Relaxed structures from a DFT study of Al on Si's site in a stack of amorphous SiO2 between Mo(110) electrodes with 1.8 more O per nm²

They can include metastable forms and reference structures, such as a clean host or a free molecule. Learned potentials proposed many of the starting structures, and made any amorphous part.

A periodic cell (AlMo80O88Si41), relaxed in r2SCAN:
210
Lattice="10.3305 0 0 -0.961 10.8722 0 0.6395 -0.0669 28.3016" pbc="T T T"
Mo 0.258 2.485 0.012
Mo 8.016 3.138 0.047
Mo 2.792 4.322 0.049
Mo 5.126 6.473 0.032
Mo -0.448 10.721 0.042
Mo 8.172 0.505 0.126
Mo 2.971 1.749 0.103
Mo 5.339 3.815 0.054
Mo 7.758 5.917 0.101
Mo 2.47 7.228 0.057
Mo -0.083 7.817 0.074
Mo 7.383 8.588 0.052
Mo 2.114 9.895 0.155
Mo 4.397 0.027 2.175
Mo 9.381 1.418 2.218
Mo 6.74 2.134 2.234
Mo 4.152 2.761 2.24
Mo 1.462 3.458 2.222
Mo 9.155 4.14 2.231
Mo 6.525 4.823 2.222
Mo 3.886 5.5 2.193
Mo 1.226 6.164 2.249
Mo 8.918 6.842 2.2
Mo 6.244 7.554 2.185
Mo 3.64 8.202 2.236
Mo 0.992 8.904 2.234
Mo 8.694 9.558 2.183
Mo 6.025 10.289 2.191
Mo 1.686 0.758 2.27
Mo 8.198 0.413 4.442
Mo 7.971 3.119 4.445
Mo 7.714 5.845 4.442
Mo 5.062 6.519 4.444
Mo 7.469 8.565 4.43
Mo 4.837 9.234 4.443
Mo 5.565 1.083 4.454
Mo 2.911 1.746 4.456
Mo 0.255 2.462 4.484
Mo 5.316 3.802 4.471
Mo 2.678 4.469 4.454
Mo 0.028 5.173 4.476
Mo 2.441 7.194 4.45
Mo -0.208 7.881 4.454
Mo 2.195 9.918 4.465
Mo -0.462 10.615 4.462
Mo 4.371 0.052 6.64
Mo 6.28 7.555 6.639
Mo 1.015 8.902 6.649
Mo 1.684 0.763 6.714
Mo 9.381 1.434 6.731
Mo 6.74 2.1 6.728
Mo 4.095 2.777 6.718
Mo 1.453 3.459 6.69
Mo 9.136 4.157 6.712
Mo 6.503 4.8 6.654
Mo 3.84 5.519 6.685
Mo 1.222 6.167 6.729
Mo 8.895 6.885 6.679
Mo 3.633 8.2 6.695
Mo 8.685 9.594 6.702
Mo 6.034 10.245 6.678
Mo 2.972 1.667 8.787
Mo -0.037 5.123 8.826
Mo 7.692 5.926 8.808
Mo 5.141 6.488 8.772
Mo 4.844 9.343 8.788
Mo 2.21 9.951 8.801
Mo 8.249 0.454 8.865
Mo 5.63 1.068 8.863
Mo 0.166 2.561 8.939
Mo 7.851 3.15 8.916
Mo 5.212 3.951 8.911
Mo 2.488 7.299 8.95
Mo -0.241 7.913 8.857
Mo -0.412 10.43 8.878
Mo 2.586 4.378 8.986
Mo 7.362 8.611 8.981
O 1.839 2.726 10.03
O 9.32 6.335 10.297
O 9.805 0.676 10.354
O 6.285 3.003 10.513
O 4.131 6.962 10.552
Si 1.183 8.72 10.842
Si 4.209 5.345 10.928
O 7.037 8.459 10.88
O 2.614 5.015 11.255
O 1.809 9.911 11.759
Si 9.744 6.544 11.904
O 0.559 7.696 11.948
Si 9.782 0.542 12.013
Si 6.417 3.754 11.991
O 5.226 4.855 12.126
O 8.009 4.223 12.158
O 0.174 5.182 12.358
Si 7.578 8.563 12.401
O 0.898 0.899 12.539
O 8.483 9.912 12.464
O 8.753 1.641 12.557
Si 1.748 4.795 12.663
O 8.47 7.206 12.677
O 1.914 3.226 12.996
O 4.067 9.995 12.975
Si 2.473 10.215 13.218
O 6.585 2.768 13.293
Si 8.239 2.987 13.294
O 6.387 8.739 13.469
Si 1.743 1.751 13.617
O 3.112 0.877 13.684
O 2.384 5.723 13.748
Si 5.082 9.439 14.126
O 1.949 9.183 14.351
O 9.106 3.335 14.589
O 0.948 1.892 15.022
O 4.307 8.365 15.035
O 5.425 10.744 15.011
Al 2.325 5.425 15.475
O 5.299 2.34 15.555
Si 2.766 8.449 15.584
Si 10.373 3.115 15.671
O 0.9 4.439 15.804
O 3.797 4.573 15.837
Si 6.193 1.081 16.042
O 2.213 7.056 16.084
O 7.695 1.555 16.358
Si 4.881 3.631 16.468
O 2.75 9.52 16.819
O 6.31 4.369 16.895
O 9.811 2.608 17.136
O 5.294 6.754 17.299
O 5.559 0.647 17.474
Si 8.674 1.551 17.628
O 0.321 9.993 17.657
Si 6.439 5.668 17.839
O 9.244 0.06 17.868
O 4.293 3 17.86
O 7.993 6.134 18.045
Si 1.879 10.065 18.039
Si 4.564 1.528 18.424
O 3.182 0.71 18.487
Si 9.368 10.037 18.625
Si 4.497 6.653 18.742
O 8.822 8.528 18.81
O 2.947 6.164 18.886
O 7.869 1.847 19.034
O 0.218 6.516 19.096
Si 8.967 6.944 19.088
O 5.625 5.562 19.298
O 4.691 8.1 19.41
O 2.1 9.174 19.362
O 5.316 1.632 19.856
Si 1.636 6.224 19.869
Si 6.842 1.153 20.096
O 5.883 10.395 20.082
O 9.76 10.71 20.068
O 8.366 6.683 20.57
Si 5.179 9.041 20.609
O 1.453 4.825 20.684
Si 2.286 8.893 20.931
O 1.993 7.303 21.038
O 3.786 9.311 21.439
O 6.308 8.259 21.468
O 7.249 1.608 21.591
Si -0.215 10.5 21.634
Si 7.344 7.04 21.745
O 1.153 9.655 21.794
Si 1.295 4.306 22.193
O 6.511 5.746 22.192
O 8.793 9.78 22.256
O 10.299 3.368 22.355
O 1.004 0.973 22.505
O 2.545 3.331 22.636
O 8.189 7.434 23.079
Si 7.465 1.537 23.162
Si 10.392 2.03 23.282
O 4.916 4.176 23.288
O 1.252 5.539 23.263
O 9.008 1.221 23.51
Si 5.793 5.483 23.594
Si 8.365 8.95 23.566
O 7.261 2.998 23.793
O 6.485 0.497 23.932
Si 3.581 3.508 23.857
O 4.86 6.696 24.085
O 7.04 9.355 24.415
O 9.644 9.057 24.569
O 4.341 9.113 24.731
O 4.004 2.227 24.763
O 0.531 2.55 24.761
O 6.847 5.252 24.836
Si 1.776 5.632 24.805
O 2.958 4.538 24.939
Si 5.654 10.072 24.891
O 2.453 7.118 25.053
Si 4.036 7.573 25.149
Si 7.262 3.741 25.201
O 0.489 5.087 25.708
O 8.674 3.57 25.997
Si 10.394 3.466 26.055
Si 9.748 9.007 26.143
O 6.088 3.102 26.158
Si 4.529 2.377 26.32
O 5.712 10.451 26.483
O 4.596 7.431 26.715
O 9.263 7.592 26.841
O 0.892 9.294 26.784
O 8.809 10.105 26.946
O 2.478 5.588 27.239
Mo 5.483 9.123 28.147
Mo 6.164 0.886 28.224
Mo 0.775 5.113 28.277

A periodic cell (AlMo80O88Si41), relaxed in r2SCAN:
210
Lattice="10.3305 0 0 -0.961 10.8722 0 0.6395 -0.0669 28.3016" pbc="T T T"
Mo 0.259 2.484 0.015
Mo 5.129 6.474 0.038
Mo -0.444 10.717 0.044
Mo 8.171 0.503 0.13
Mo 2.97 1.753 0.104
Mo 8.017 3.14 0.052
Mo 5.341 3.813 0.059
Mo 2.793 4.324 0.056
Mo 7.763 5.919 0.1
Mo 2.473 7.229 0.065
Mo -0.071 7.823 0.083
Mo 7.378 8.591 0.057
Mo 2.118 9.903 0.167
Mo 4.398 0.027 2.18
Mo 9.384 1.418 2.221
Mo 6.742 2.134 2.24
Mo 4.153 2.762 2.246
Mo 1.464 3.458 2.226
Mo 9.156 4.14 2.235
Mo 6.526 4.822 2.227
Mo 3.888 5.499 2.198
Mo 8.918 6.842 2.204
Mo 6.246 7.551 2.193
Mo 3.643 8.203 2.24
Mo 0.992 8.903 2.242
Mo 8.695 9.559 2.189
Mo 6.028 10.289 2.199
Mo 1.687 0.758 2.276
Mo 1.228 6.163 2.256
Mo 8.199 0.414 4.448
Mo 7.973 3.119 4.449
Mo 7.716 5.844 4.449
Mo 5.064 6.52 4.45
Mo 7.47 8.565 4.436
Mo 4.838 9.235 4.449
Mo 5.566 1.084 4.46
Mo 2.913 1.745 4.461
Mo 0.256 2.463 4.49
Mo 5.317 3.802 4.476
Mo 2.679 4.469 4.461
Mo 0.029 5.173 4.481
Mo 2.442 7.194 4.457
Mo -0.207 7.881 4.46
Mo 2.197 9.918 4.471
Mo -0.462 10.615 4.467
Mo 4.372 0.052 6.647
Mo 6.281 7.554 6.645
Mo 1.685 0.763 6.72
Mo 9.381 1.435 6.737
Mo 6.741 2.1 6.734
Mo 4.096 2.778 6.724
Mo 1.454 3.459 6.696
Mo 9.137 4.157 6.718
Mo 6.504 4.801 6.66
Mo 3.841 5.519 6.691
Mo 1.223 6.167 6.734
Mo 8.896 6.885 6.684
Mo 3.634 8.2 6.701
Mo 1.015 8.903 6.655
Mo 8.686 9.594 6.708
Mo 6.035 10.246 6.685
Mo 2.972 1.668 8.792
Mo -0.036 5.124 8.833
Mo 7.693 5.926 8.813
Mo 5.14 6.489 8.778
Mo 4.844 9.343 8.795
Mo 2.211 9.951 8.808
Mo 8.251 0.457 8.87
Mo 5.631 1.068 8.869
Mo 0.167 2.561 8.945
Mo 7.851 3.151 8.922
Mo 5.211 3.953 8.917
Mo -0.243 7.913 8.863
Mo -0.412 10.431 8.885
Mo 2.588 4.378 8.992
Mo 2.488 7.301 8.956
Mo 7.363 8.61 8.985
O 1.841 2.727 10.036
O 9.319 6.335 10.304
O 9.806 0.681 10.36
O 6.283 3.007 10.52
O 4.127 6.964 10.557
Si 1.179 8.723 10.847
Si 4.207 5.348 10.935
O 7.032 8.464 10.884
O 2.612 5.015 11.263
O 1.797 9.917 11.764
Si 9.742 6.546 11.911
Si 9.778 0.547 12.018
Si 6.416 3.76 11.997
O 0.557 7.698 11.953
O 5.224 4.86 12.133
O 8.008 4.228 12.162
O 0.172 5.185 12.367
Si 7.575 8.567 12.405
O 0.891 0.908 12.549
O 8.481 9.915 12.468
O 8.745 1.643 12.562
Si 1.747 4.8 12.671
O 8.466 7.209 12.681
O 1.915 3.232 13.012
O 4.058 9.994 12.976
Si 2.465 10.216 13.223
O 6.583 2.775 13.298
Si 8.237 2.992 13.298
O 6.382 8.743 13.473
Si 1.739 1.755 13.628
O 3.106 0.878 13.693
O 2.382 5.732 13.753
Si 5.075 9.441 14.127
O 1.942 9.182 14.353
O 9.105 3.339 14.594
O 0.945 1.896 15.034
O 4.301 8.366 15.036
O 5.413 10.749 15.01
Al 2.323 5.43 15.479
O 5.304 2.348 15.558
Si 2.761 8.451 15.587
Si 10.369 3.12 15.679
O 0.898 4.444 15.81
O 3.799 4.579 15.833
Si 6.191 1.084 16.044
O 2.21 7.059 16.091
O 7.697 1.544 16.361
Si 4.887 3.643 16.465
O 2.746 9.523 16.819
O 6.316 4.386 16.884
O 9.801 2.619 17.143
O 5.294 6.767 17.298
O 5.552 0.652 17.474
Si 8.668 1.557 17.636
O 0.318 9.968 17.675
Si 6.441 5.682 17.834
O 9.253 0.074 17.889
O 4.307 3.019 17.864
O 7.995 6.149 18.042
Si 1.878 10.078 18.038
O 3.158 0.74 18.446
Si 4.552 1.538 18.415
Si 9.369 10.04 18.645
Si 4.499 6.661 18.741
O 8.808 8.537 18.843
O 2.948 6.173 18.882
O 7.849 1.854 19.034
O 0.221 6.531 19.09
Si 8.967 6.949 19.094
O 5.627 5.569 19.292
O 4.692 8.105 19.415
O 2.137 9.223 19.377
O 5.292 1.62 19.856
Si 1.637 6.235 19.864
Si 6.824 1.158 20.098
O 5.883 10.401 20.09
O 9.774 10.716 20.082
O 8.372 6.662 20.575
Si 5.186 9.042 20.615
O 1.453 4.839 20.684
Si 2.3 8.908 20.94
O 1.991 7.32 21.028
O 6.325 8.26 21.459
O 3.802 9.303 21.461
O 7.22 1.625 21.593
Si -0.204 10.505 21.649
Si 7.35 7.035 21.744
O 1.168 9.666 21.809
Si 1.297 4.316 22.192
O 6.505 5.75 22.195
O 10.302 3.375 22.349
O 8.806 9.778 22.265
O 1.01 0.979 22.518
O 2.547 3.341 22.636
O 8.191 7.43 23.08
Si 7.457 1.546 23.161
Si 10.388 2.038 23.28
O 4.916 4.18 23.296
O 1.251 5.548 23.263
O 9.004 1.228 23.491
Si 5.79 5.49 23.598
Si 8.365 8.946 23.569
O 7.262 3.005 23.799
O 6.485 0.505 23.937
Si 3.579 3.514 23.86
O 4.857 6.702 24.091
O 7.038 9.358 24.412
O 9.639 9.042 24.578
O 4.34 9.12 24.736
O 4.001 2.232 24.766
O 0.518 2.56 24.761
O 6.845 5.261 24.84
Si 1.773 5.639 24.806
O 2.954 4.543 24.941
Si 5.654 10.078 24.894
O 2.451 7.124 25.058
Si 7.259 3.749 25.205
Si 4.033 7.58 25.154
O 0.487 5.095 25.711
O 8.67 3.58 26.005
Si 10.39 3.474 26.059
O 6.084 3.11 26.159
Si 9.744 8.997 26.151
Si 4.53 2.379 26.322
O 5.714 10.454 26.487
O 4.594 7.439 26.721
O 0.889 9.285 26.786
O 9.258 7.585 26.857
O 8.809 10.101 26.952
O 2.48 5.59 27.246
Mo 5.499 9.121 28.147
Mo 6.165 0.89 28.232
Mo 0.777 5.113 28.283

A periodic cell (Mo80O88Si42), relaxed in r2SCAN:
210
Lattice="10.3305 0 0 -0.961 10.8722 0 0.6395 -0.0669 28.3016" pbc="T T T"
Mo 0.245 2.476 0.003
Mo 8.002 3.123 0.045
Mo 5.323 3.796 0.047
Mo 2.781 4.319 0.039
Mo 5.119 6.465 0.02
Mo 7.384 8.576 0.032
Mo -0.454 10.713 0.043
Mo 8.164 0.491 0.119
Mo 2.955 1.742 0.092
Mo 7.74 5.894 0.101
Mo 2.455 7.221 0.05
Mo -0.108 7.794 0.062
Mo 2.104 9.883 0.142
Mo 4.389 0.018 2.163
Mo 9.376 1.407 2.211
Mo 6.735 2.121 2.225
Mo 4.146 2.753 2.233
Mo 1.455 3.449 2.213
Mo 9.148 4.128 2.226
Mo 6.518 4.814 2.212
Mo 3.878 5.488 2.179
Mo 1.22 6.156 2.238
Mo 8.915 6.834 2.194
Mo 6.239 7.541 2.175
Mo 3.636 8.191 2.217
Mo 0.988 8.896 2.223
Mo 8.688 9.548 2.173
Mo 6.022 10.273 2.182
Mo 1.681 0.75 2.262
Mo 8.195 0.399 4.433
Mo 5.56 1.069 4.442
Mo 2.906 1.734 4.445
Mo 7.967 3.107 4.441
Mo 2.672 4.458 4.442
Mo 7.71 5.83 4.436
Mo 5.059 6.505 4.433
Mo 2.436 7.181 4.439
Mo -0.216 7.87 4.441
Mo 7.468 8.552 4.418
Mo 4.832 9.221 4.426
Mo 2.19 9.904 4.449
Mo 0.251 2.452 4.474
Mo 5.31 3.79 4.46
Mo 0.024 5.161 4.469
Mo -0.466 10.604 4.452
Mo 4.371 0.045 6.623
Mo 6.278 7.538 6.618
Mo 1.006 8.892 6.64
Mo 1.68 0.753 6.7
Mo 9.383 1.422 6.728
Mo 6.737 2.089 6.703
Mo 4.087 2.77 6.702
Mo 1.455 3.448 6.685
Mo 9.134 4.144 6.706
Mo 6.502 4.784 6.654
Mo 3.841 5.498 6.676
Mo 1.219 6.157 6.713
Mo 8.893 6.873 6.67
Mo 3.633 8.184 6.677
Mo 8.681 9.581 6.698
Mo 6.041 10.226 6.661
Mo 5.589 1.019 8.771
Mo 2.965 1.651 8.785
Mo -0.031 5.11 8.82
Mo 7.698 5.937 8.785
Mo 5.141 6.482 8.751
Mo -0.247 7.906 8.849
Mo 4.839 9.284 8.767
Mo 2.187 9.921 8.765
Mo 8.241 0.476 8.856
Mo 0.175 2.564 8.936
Mo 7.843 3.104 8.91
Mo 5.23 3.936 8.948
Mo 2.486 7.286 8.94
Mo -0.409 10.42 8.902
Mo 2.595 4.369 8.959
Mo 7.359 8.594 8.957
O 1.851 2.734 10.041
O 9.339 6.306 10.316
O 9.814 0.705 10.388
O 4.109 6.964 10.532
O 6.441 3.213 10.592
Si 1.19 8.754 10.821
Si 4.258 5.354 10.92
O 7.077 8.482 10.885
O 2.68 5.016 11.35
Si 9.786 6.547 11.896
O 0.663 7.633 11.91
O 1.743 9.891 11.868
Si 9.778 0.619 12.032
Si 6.514 3.946 12.051
O 5.274 4.989 12.186
O 8.094 4.453 12.283
O 0.221 5.185 12.423
Si 7.606 8.603 12.393
O 8.379 10.03 12.534
O 0.901 0.873 12.624
O 8.879 1.837 12.584
Si 1.77 4.734 12.66
O 8.566 7.295 12.692
O 4.037 9.931 13.03
O 1.957 3.188 13.073
Si 8.344 3.163 13.329
Si 2.445 10.139 13.288
O 6.698 2.935 13.351
O 6.396 8.689 13.472
Si 1.759 1.706 13.684
O 3.091 0.787 13.833
O 2.372 5.609 13.862
Si 5.118 9.415 14.126
O 1.974 9.067 14.435
O 9.221 3.489 14.649
O 5.478 10.76 14.961
O 0.993 1.933 15.11
O 4.379 8.344 15.094
O 5.33 2.378 15.503
Si 2.374 5.354 15.455
Si 2.844 8.352 15.617
Si 0.099 3.157 15.727
O 3.746 4.568 15.812
O 1.065 4.469 15.9
Si 6.236 1.105 15.976
O 2.342 6.865 16.047
O 7.726 1.596 16.345
Si 4.896 3.633 16.436
O 6.266 4.445 16.843
O 2.754 9.284 16.935
O 9.811 2.704 17.177
O 5.227 6.788 17.343
O 5.55 0.643 17.373
Si 8.684 1.595 17.638
O 0.324 9.843 17.702
O 4.281 2.997 17.796
Si 6.392 5.708 17.849
O 9.333 0.136 17.858
O 7.944 6.169 18.058
Si 1.877 10.005 18.063
O 3.14 0.708 18.276
Si 4.536 1.498 18.324
Si 9.367 10.035 18.653
Si 4.455 6.656 18.803
O 8.717 8.566 18.843
O 2.894 6.194 18.9
O 7.824 1.837 19.017
O 0.182 6.59 19.089
Si 8.916 6.983 19.113
O 5.577 5.528 19.294
O 4.676 8.07 19.511
O 2.183 9.317 19.471
O 5.252 1.578 19.77
Si 1.583 6.266 19.895
Si 6.785 1.147 20.085
O 5.85 10.39 20.095
O 9.799 10.701 20.079
O 8.349 6.68 20.592
O 1.39 4.868 20.69
Si 5.18 9.04 20.686
O 1.957 7.349 21.046
Si 2.299 8.933 21.021
O 6.341 8.286 21.512
O 3.806 9.298 21.545
O 7.135 1.65 21.571
Si -0.218 10.512 21.666
Si 7.355 7.048 21.794
O 1.157 9.685 21.869
Si 1.259 4.333 22.206
O 6.502 5.761 22.205
O 8.787 9.775 22.244
O 10.263 3.393 22.336
O 0.98 1.004 22.497
O 2.514 3.355 22.616
Si 7.41 1.555 23.142
O 8.217 7.44 23.109
Si 10.347 2.053 23.265
O 4.884 4.185 23.253
O 1.225 5.563 23.27
O 8.964 1.231 23.424
Si 5.76 5.484 23.597
Si 8.366 8.97 23.581
O 7.231 3.01 23.783
Si 3.555 3.516 23.844
O 6.457 0.494 23.907
O 4.826 6.703 24.063
O 7.028 9.371 24.399
O 9.653 9.116 24.559
O 3.98 2.234 24.74
O 0.479 2.554 24.742
O 4.329 9.115 24.717
O 6.807 5.253 24.837
Si 1.754 5.642 24.822
O 2.939 4.548 24.921
Si 5.636 10.079 24.889
O 2.432 7.13 25.048
Si 4.018 7.578 25.148
Si 7.232 3.741 25.204
O 0.462 5.082 25.7
O 8.648 3.571 25.982
O 6.06 3.088 26.139
Si 10.367 3.46 26.061
Si 9.766 9.032 26.137
Si 4.496 2.374 26.312
O 5.699 10.461 26.47
O 4.589 7.423 26.699
O 9.278 7.607 26.799
O 0.909 9.313 26.778
O 8.812 10.116 26.934
O 2.46 5.58 27.221
Mo 5.493 9.113 28.142
Mo 6.152 0.883 28.228
Mo 0.76 5.103 28.274

A periodic cell (Mo80O88Si42), relaxed in HSE06:
210
Lattice="10.3305 0 0 -0.961 10.8722 0 0.6395 -0.0669 28.3016" pbc="T T T"
Mo 0.241 2.456 0.035
Mo 2.971 1.756 0.127
Mo 8.017 3.111 0.076
Mo 5.336 3.781 0.092
Mo 2.777 4.316 0.099
Mo 7.76 5.889 0.13
Mo 5.119 6.461 0.073
Mo 2.457 7.191 0.085
Mo -0.078 7.797 0.11
Mo 7.378 8.569 0.076
Mo -0.44 10.669 0.069
Mo 8.172 0.456 0.157
Mo 2.111 9.876 0.213
Mo 9.381 1.387 2.21
Mo 6.74 2.101 2.235
Mo 4.158 2.735 2.249
Mo 1.457 3.431 2.221
Mo 9.152 4.105 2.234
Mo 6.528 4.792 2.224
Mo 3.886 5.472 2.189
Mo 8.916 6.808 2.203
Mo 6.241 7.518 2.188
Mo 3.638 8.169 2.235
Mo 0.99 8.875 2.236
Mo 8.691 9.532 2.189
Mo 6.034 10.259 2.207
Mo 3.437 10.865 2.165
Mo 1.676 0.732 2.272
Mo 1.226 6.132 2.252
Mo 8.198 0.38 4.425
Mo 5.572 1.054 4.443
Mo 2.913 1.714 4.432
Mo 7.979 3.088 4.433
Mo 5.316 3.774 4.444
Mo 2.678 4.441 4.434
Mo 7.717 5.809 4.431
Mo 5.064 6.491 4.437
Mo 2.442 7.163 4.43
Mo -0.211 7.851 4.438
Mo 7.475 8.533 4.422
Mo 4.835 9.204 4.417
Mo 2.195 9.888 4.449
Mo -0.462 10.588 4.442
Mo 0.253 2.439 4.468
Mo 0.029 5.147 4.461
Mo 4.375 0.03 6.598
Mo 6.515 4.761 6.641
Mo 3.845 5.478 6.64
Mo 6.273 7.514 6.582
Mo 1.007 8.877 6.611
Mo 1.683 0.738 6.671
Mo 9.394 1.411 6.703
Mo 6.73 2.07 6.673
Mo 4.084 2.749 6.675
Mo 1.462 3.433 6.66
Mo 9.134 4.128 6.691
Mo 1.224 6.138 6.691
Mo 8.894 6.858 6.653
Mo 3.637 8.17 6.661
Mo 8.68 9.563 6.683
Mo 6.055 10.199 6.659
Mo 5.566 0.98 8.699
Mo 2.958 1.637 8.729
Mo 7.698 5.971 8.725
Mo 5.129 6.453 8.702
Mo 4.83 9.257 8.712
Mo 2.166 9.89 8.704
Mo 8.234 0.53 8.812
Mo -0.03 5.102 8.776
Mo -0.239 7.907 8.802
Mo 0.194 2.576 8.87
Mo 7.858 3.01 8.896
Mo 5.223 3.935 8.908
Mo 2.627 4.348 8.912
Mo 2.5 7.275 8.881
Mo 7.364 8.521 8.936
Mo -0.398 10.398 8.862
O 1.856 2.737 9.967
O 9.796 0.648 10.347
O 9.345 6.297 10.254
O 6.503 3.302 10.528
O 4.094 6.941 10.467
O 7.091 8.563 10.837
Si 1.212 8.784 10.781
Si 4.26 5.34 10.876
O 2.691 4.988 11.315
Si 9.786 6.561 11.833
O 0.653 7.649 11.832
O 1.759 9.877 11.868
Si 9.768 0.621 11.991
Si 6.538 3.985 12.009
O 5.285 5.006 12.14
O 8.105 4.491 12.287
O 0.232 5.211 12.369
Si 7.598 8.627 12.36
O 8.902 1.876 12.514
O 8.341 10.059 12.544
O 0.891 0.854 12.587
Si 1.766 4.726 12.617
O 8.563 7.318 12.618
O 1.914 3.177 13.029
O 4.037 9.95 13.043
O 6.705 2.937 13.277
Si 8.348 3.173 13.294
Si 2.443 10.14 13.289
O 6.378 8.673 13.431
Si 1.735 1.697 13.648
O 3.07 0.789 13.813
O 2.372 5.58 13.829
Si 5.125 9.415 14.118
O 1.983 9.073 14.441
O 9.205 3.468 14.633
O 5.52 10.75 14.949
O 0.973 1.921 15.073
O 4.385 8.354 15.093
Si 2.378 5.328 15.42
O 5.39 2.377 15.483
Si 2.849 8.339 15.612
Si 0.09 3.141 15.706
O 3.751 4.539 15.771
O 1.066 4.447 15.868
Si 6.266 1.089 15.969
O 2.356 6.84 16.006
O 7.748 1.558 16.373
Si 4.913 3.626 16.403
O 6.26 4.462 16.824
O 2.742 9.236 16.95
O 9.82 2.69 17.166
O 5.545 0.624 17.343
O 5.223 6.794 17.362
Si 8.706 1.581 17.662
O 0.334 9.815 17.749
O 4.292 2.982 17.754
Si 6.385 5.708 17.847
O 9.364 0.133 17.904
O 7.938 6.164 18.064
Si 1.891 9.993 18.073
O 3.145 0.701 18.238
Si 4.541 1.488 18.29
Si 9.379 10.014 18.696
Si 4.455 6.647 18.819
O 2.893 6.197 18.924
O 8.726 8.546 18.869
O 7.838 1.826 19.038
O 0.173 6.556 19.119
Si 8.911 6.961 19.128
O 5.569 5.507 19.285
O 4.69 8.05 19.541
O 2.23 9.36 19.498
O 5.254 1.58 19.735
Si 1.584 6.263 19.919
Si 6.775 1.149 20.093
O 5.836 10.394 20.106
O 9.801 10.666 20.127
O 8.326 6.651 20.596
O 1.425 4.877 20.738
Si 5.189 9.037 20.7
O 1.937 7.371 21.046
Si 2.317 8.944 21.039
O 6.367 8.303 21.517
O 7.078 1.651 21.59
O 3.824 9.277 21.573
Si -0.195 10.505 21.711
Si 7.345 7.04 21.798
O 1.193 9.702 21.901
Si 1.292 4.333 22.25
O 6.459 5.78 22.215
O 8.835 9.755 22.318
O 10.293 3.401 22.362
O 0.992 1.007 22.524
O 2.541 3.349 22.657
O 8.212 7.412 23.111
Si 7.398 1.538 23.154
Si 10.347 2.054 23.277
O 4.902 4.178 23.305
O 1.258 5.55 23.326
O 8.961 1.235 23.375
Si 5.777 5.478 23.632
Si 8.374 8.926 23.619
O 7.22 2.967 23.846
O 6.479 0.457 23.928
Si 3.577 3.498 23.887
O 4.852 6.678 24.151
O 7.04 9.341 24.433
O 9.638 9.012 24.627
O 4.005 2.213 24.775
O 0.442 2.535 24.77
O 6.864 5.245 24.83
O 4.346 9.093 24.761
Si 1.778 5.612 24.883
Si 5.653 10.056 24.924
O 2.953 4.512 24.973
O 2.457 7.1 25.108
Si 7.234 3.734 25.243
Si 4.032 7.565 25.209
O 0.477 5.054 25.749
O 8.642 3.556 26.036
Si 10.362 3.435 26.101
O 6.032 3.153 26.182
Si 9.743 8.956 26.2
Si 4.511 2.352 26.35
O 5.713 10.436 26.505
O 4.592 7.443 26.772
O 0.887 9.242 26.818
O 9.251 7.547 26.895
O 8.813 10.061 26.997
O 2.467 5.555 27.261
Mo 5.532 9.096 28.166
Mo 6.151 0.855 28.279
Mo 0.779 5.084 28.298
